Relaxed structures: Pnma SrCaGe(001) on P21/c ZnAs2(100)

3 cells of SrCaGe(001) on 2 of ZnAs2(100), with [100] along [001]; the film is strained by +3.6% and −1.4% in the plane and −0.9% along its normal. The learned potential PET-MAD placed the film on the substrate, for up to three pairs of terminations. DFT then relaxed up to 6 Å on each side of the interface, with the rest of the substrate held and the rest of the film rigid, and the same atoms of each slab alone.

The interface (96 As, 30 Ca, 30 Ge, 30 Sr and 48 Zn atoms), relaxed in r2SCAN+rVV10:
234
Lattice="0 7.9776 0 -15.3022 0 0 0 0 61.44" pbc="T T F"
As -11.08 0.972 6.652
As -3.429 0.972 6.652
As -8.048 4.96 6.653
As -0.397 4.96 6.653
Zn -8.725 0.993 7.199
Zn -1.074 0.993 7.199
Zn -10.404 4.982 7.202
Zn -2.753 4.982 7.202
As -11.451 2.945 8.076
As -3.8 2.945 8.076
As -7.717 3.022 8.132
As -0.066 3.022 8.132
As -7.682 6.935 8.077
As -0.031 6.935 8.077
As -11.411 7.013 8.135
As -3.76 7.013 8.135
Zn -13.383 2.98 9.542
Zn -5.732 2.98 9.542
Zn -13.399 6.97 9.539
Zn -5.748 6.97 9.539
As -9.613 3 9.693
As -1.962 3 9.693
As -9.515 6.988 9.697
As -1.864 6.988 9.697
As -13.429 0.986 10.877
As -5.778 0.986 10.877
As -13.35 4.976 10.877
As -5.699 4.976 10.877
Zn -9.549 1.008 11.044
Zn -1.898 1.008 11.044
Zn -9.578 4.994 11.045
Zn -1.927 4.994 11.045
As -11.562 1.01 12.436
As -3.911 1.01 12.436
As -15.217 4.999 12.436
As -7.566 4.999 12.436
As -15.245 0.979 12.477
As -7.593 0.979 12.477
As -11.534 4.968 12.477
As -3.883 4.968 12.477
As -14.728 2.997 13.767
Zn -12.248 2.981 13.798
As -7.077 2.997 13.767
Zn -4.597 2.981 13.798
Zn -14.531 6.97 13.798
As -12.051 6.986 13.767
Zn -6.88 6.97 13.798
As -4.4 6.986 13.767
As -10.902 2.976 15.832
Zn -8.423 2.992 15.801
As -3.251 2.976 15.832
Zn -0.772 2.992 15.801
Zn -10.705 6.981 15.801
As -8.225 6.965 15.832
Zn -3.054 6.981 15.801
As -0.574 6.965 15.832
As -7.709 1.005 17.122
As -0.058 1.005 17.122
As -11.419 4.994 17.122
As -3.768 4.994 17.122
As -11.392 0.975 17.163
As -3.74 0.975 17.163
As -7.736 4.963 17.163
As -0.085 4.963 17.163
Zn -13.394 0.994 18.585
Zn -5.743 0.994 18.585
Zn -13.385 4.983 18.585
Zn -5.734 4.983 18.585
As -9.528 0.993 18.713
As -1.877 0.993 18.713
As -9.6 4.982 18.713
As -1.949 4.982 18.713
As -13.426 2.989 19.93
As -5.774 2.989 19.93
As -13.353 6.978 19.93
As -5.702 6.978 19.93
Zn -9.559 2.989 20.058
Zn -1.908 2.989 20.058
Zn -9.568 6.977 20.058
Zn -1.917 6.977 20.058
As -15.245 2.977 21.521
As -11.562 3.008 21.48
As -7.593 2.977 21.521
As -3.911 3.008 21.48
As -15.217 6.996 21.48
As -11.534 6.966 21.521
As -7.566 6.996 21.48
As -3.883 6.966 21.521
Zn -14.531 0.99 22.841
As -12.051 1.006 22.81
Zn -6.88 0.99 22.841
As -4.4 1.006 22.81
As -14.728 4.995 22.81
Zn -12.248 4.979 22.841
As -7.077 4.995 22.81
Zn -4.597 4.979 22.841
Zn -10.705 1.001 24.845
Zn -3.054 1.001 24.845
Zn -8.423 4.99 24.845
Zn -0.772 4.99 24.845
As -8.225 0.985 24.876
As -0.574 0.985 24.876
As -10.902 4.974 24.876
As -3.251 4.974 24.876
As -11.392 2.972 26.206
As -7.709 3.003 26.166
As -3.74 2.972 26.206
As -0.058 3.003 26.166
As -11.419 6.992 26.166
As -7.736 6.961 26.206
As -3.768 6.992 26.166
As -0.085 6.961 26.206
Zn -13.396 2.996 27.585
Zn -5.746 2.971 27.634
Zn -13.4 6.973 27.609
As -9.521 2.98 27.735
As -9.585 7.002 27.731
Zn -5.734 6.972 27.712
As -1.887 2.987 27.764
As -1.957 6.974 27.783
As -13.38 1.016 28.945
As -13.458 4.971 28.932
As -5.717 4.922 29.026
Zn -9.473 5.001 28.991
Zn -9.486 0.995 29.078
As -5.745 1.033 29.058
Zn -1.973 1.008 29.147
Zn -1.941 4.96 29.143
As -11.488 4.986 30.35
As -11.498 1.116 30.447
As -15.208 1.124 30.536
As -7.615 4.896 30.531
As -7.607 1.033 30.627
As -15.239 4.897 30.583
As -3.902 5.031 30.631
As -3.937 1.013 30.661
Zn -12.374 6.978 31.339
As -11.953 3.137 31.828
As -7.195 6.88 31.82
As -14.783 6.987 31.775
Zn -4.371 6.987 32.018
As -4.588 3.05 32.13
Zn -14.39 3.061 32.139
Zn -7.475 3.099 32.253
Sr -1.414 0.743 33.485
Sr -11.117 0.878 33.682
Sr -6.092 0.71 33.875
Ca -8.639 5.756 34.297
Ge -3.648 2.764 34.447
Ca -13.971 5.812 34.39
Ge -13.95 2.709 34.548
Ge -8.599 2.732 34.473
Ca -3.675 5.786 34.559
Ca -11.294 3.638 35.784
Ca -1.119 3.579 35.9
Ca -6.193 3.607 35.964
Ge -11.287 6.624 35.991
Ge -1.135 6.61 36.145
Ge -6.233 6.56 36.252
Sr -13.894 0.788 36.852
Sr -8.711 0.814 36.897
Sr -3.641 0.807 36.894
Sr -13.872 4.856 38.071
Sr -8.736 4.891 38.068
Sr -3.672 4.907 38.167
Ge -11.311 2.624 38.821
Ge -6.21 2.624 38.821
Ge -1.11 2.624 38.821
Ca -11.311 7.553 39.037
Ca -6.21 7.553 39.037
Ca -1.11 7.553 39.037
Ca -13.861 1.954 40.43
Ca -8.761 1.954 40.43
Ca -3.66 1.954 40.43
Ge -13.861 6.883 40.646
Ge -8.761 6.883 40.646
Ge -3.66 6.883 40.646
Sr -11.311 4.595 41.365
Sr -6.21 4.595 41.365
Sr -1.11 4.595 41.365
Sr -11.311 0.606 42.62
Sr -6.211 0.606 42.62
Sr -1.11 0.606 42.62
Ge -13.861 2.895 43.339
Ge -8.761 2.895 43.339
Ge -3.66 2.895 43.339
Ca -13.862 5.943 43.555
Ca -8.761 5.943 43.555
Ca -3.66 5.943 43.555
Ca -11.311 3.564 44.947
Ca -6.211 3.564 44.947
Ca -1.11 3.564 44.947
Ge -11.311 6.613 45.164
Ge -6.21 6.613 45.164
Ge -1.11 6.613 45.164
Sr -13.862 0.924 45.883
Sr -8.761 0.924 45.883
Sr -3.66 0.924 45.883
Sr -13.862 4.913 47.137
Sr -8.761 4.913 47.137
Sr -3.66 4.913 47.137
Ge -11.311 2.624 47.856
Ge -6.21 2.624 47.856
Ge -1.11 2.624 47.856
Ca -11.311 7.553 48.072
Ca -6.21 7.553 48.072
Ca -1.11 7.553 48.072
Ca -13.861 1.954 49.465
Ca -8.761 1.954 49.465
Ca -3.66 1.954 49.465
Ge -13.861 6.883 49.681
Ge -8.761 6.883 49.681
Ge -3.66 6.883 49.681
Sr -11.31 4.661 50.405
Sr -6.209 4.661 50.405
Sr -1.108 4.661 50.405
Sr -11.312 0.691 51.646
Sr -6.212 0.691 51.646
Sr -1.111 0.691 51.646
Ge -13.868 2.819 52.498
Ge -8.768 2.819 52.498
Ge -3.667 2.819 52.498
Ca -13.862 5.868 52.573
Ca -8.762 5.868 52.573
Ca -3.661 5.868 52.573
Ge -11.313 6.698 54.015
Ge -6.212 6.698 54.015
Ge -1.111 6.698 54.015
Ca -11.318 3.77 54.07
Ca -6.217 3.77 54.07
Ca -1.116 3.77 54.07
Sr -13.86 0.443 54.848
Sr -8.759 0.443 54.848
Sr -3.659 0.443 54.848

The strained slab of Pnma SrCaGe(001) alone (30 Ca, 30 Ge and 30 Sr atoms), relaxed in r2SCAN+rVV10:
90
Lattice="0 7.9776 0 -15.3022 0 0 0 0 34.56" pbc="T T F"
Sr -11.35 1.057 6.694
Sr -6.249 1.057 6.694
Sr -1.149 1.057 6.694
Ge -13.9 2.772 7.528
Ge -8.8 2.772 7.528
Ge -3.699 2.772 7.528
Ca -13.9 5.719 7.473
Ca -8.8 5.719 7.473
Ca -3.699 5.719 7.473
Ca -11.35 3.614 8.959
Ca -6.249 3.614 8.959
Ca -1.148 3.614 8.959
Ge -11.35 6.662 9.033
Ge -6.249 6.662 9.033
Ge -1.149 6.662 9.033
Sr -13.899 0.808 9.889
Sr -8.799 0.808 9.889
Sr -3.698 0.808 9.889
Sr -13.9 4.818 11.139
Sr -8.799 4.818 11.139
Sr -3.699 4.818 11.139
Ge -11.35 2.592 11.851
Ge -6.249 2.592 11.851
Ge -1.149 2.592 11.851
Ca -11.35 7.522 12.067
Ca -6.249 7.522 12.067
Ca -1.149 7.522 12.067
Ca -13.9 1.923 13.459
Ca -8.8 1.923 13.459
Ca -3.699 1.923 13.459
Ge -13.9 6.852 13.675
Ge -8.8 6.852 13.675
Ge -3.699 6.852 13.675
Sr -11.35 4.564 14.394
Sr -6.249 4.564 14.394
Sr -1.149 4.564 14.394
Sr -11.35 0.575 15.649
Sr -6.25 0.575 15.649
Sr -1.149 0.575 15.649
Ge -13.9 2.863 16.369
Ge -8.8 2.863 16.369
Ge -3.699 2.863 16.369
Ca -13.901 5.912 16.585
Ca -8.8 5.912 16.585
Ca -3.699 5.912 16.585
Ca -11.35 3.533 17.977
Ca -6.25 3.533 17.977
Ca -1.149 3.533 17.977
Ge -11.35 6.582 18.193
Ge -6.249 6.582 18.193
Ge -1.149 6.582 18.193
Sr -13.901 0.892 18.912
Sr -8.8 0.892 18.912
Sr -3.699 0.892 18.912
Sr -13.9 4.881 20.167
Sr -8.8 4.881 20.167
Sr -3.699 4.881 20.167
Ge -11.35 2.592 20.886
Ge -6.249 2.592 20.886
Ge -1.149 2.592 20.886
Ca -11.35 7.522 21.102
Ca -6.249 7.522 21.102
Ca -1.149 7.522 21.102
Ca -13.9 1.923 22.495
Ca -8.8 1.923 22.495
Ca -3.699 1.923 22.495
Ge -13.9 6.852 22.71
Ge -8.8 6.852 22.71
Ge -3.699 6.852 22.71
Sr -11.349 4.629 23.434
Sr -6.248 4.629 23.434
Sr -1.147 4.629 23.434
Sr -11.351 0.66 24.676
Sr -6.25 0.66 24.676
Sr -1.15 0.66 24.676
Ge -13.907 2.787 25.528
Ge -8.807 2.787 25.528
Ge -3.706 2.787 25.528
Ca -13.901 5.837 25.603
Ca -8.801 5.837 25.603
Ca -3.7 5.837 25.603
Ge -11.352 6.666 27.045
Ge -6.251 6.666 27.045
Ge -1.15 6.666 27.045
Ca -11.357 3.739 27.1
Ca -6.256 3.739 27.1
Ca -1.155 3.739 27.1
Sr -13.899 0.412 27.877
Sr -8.798 0.412 27.877
Sr -3.698 0.412 27.877
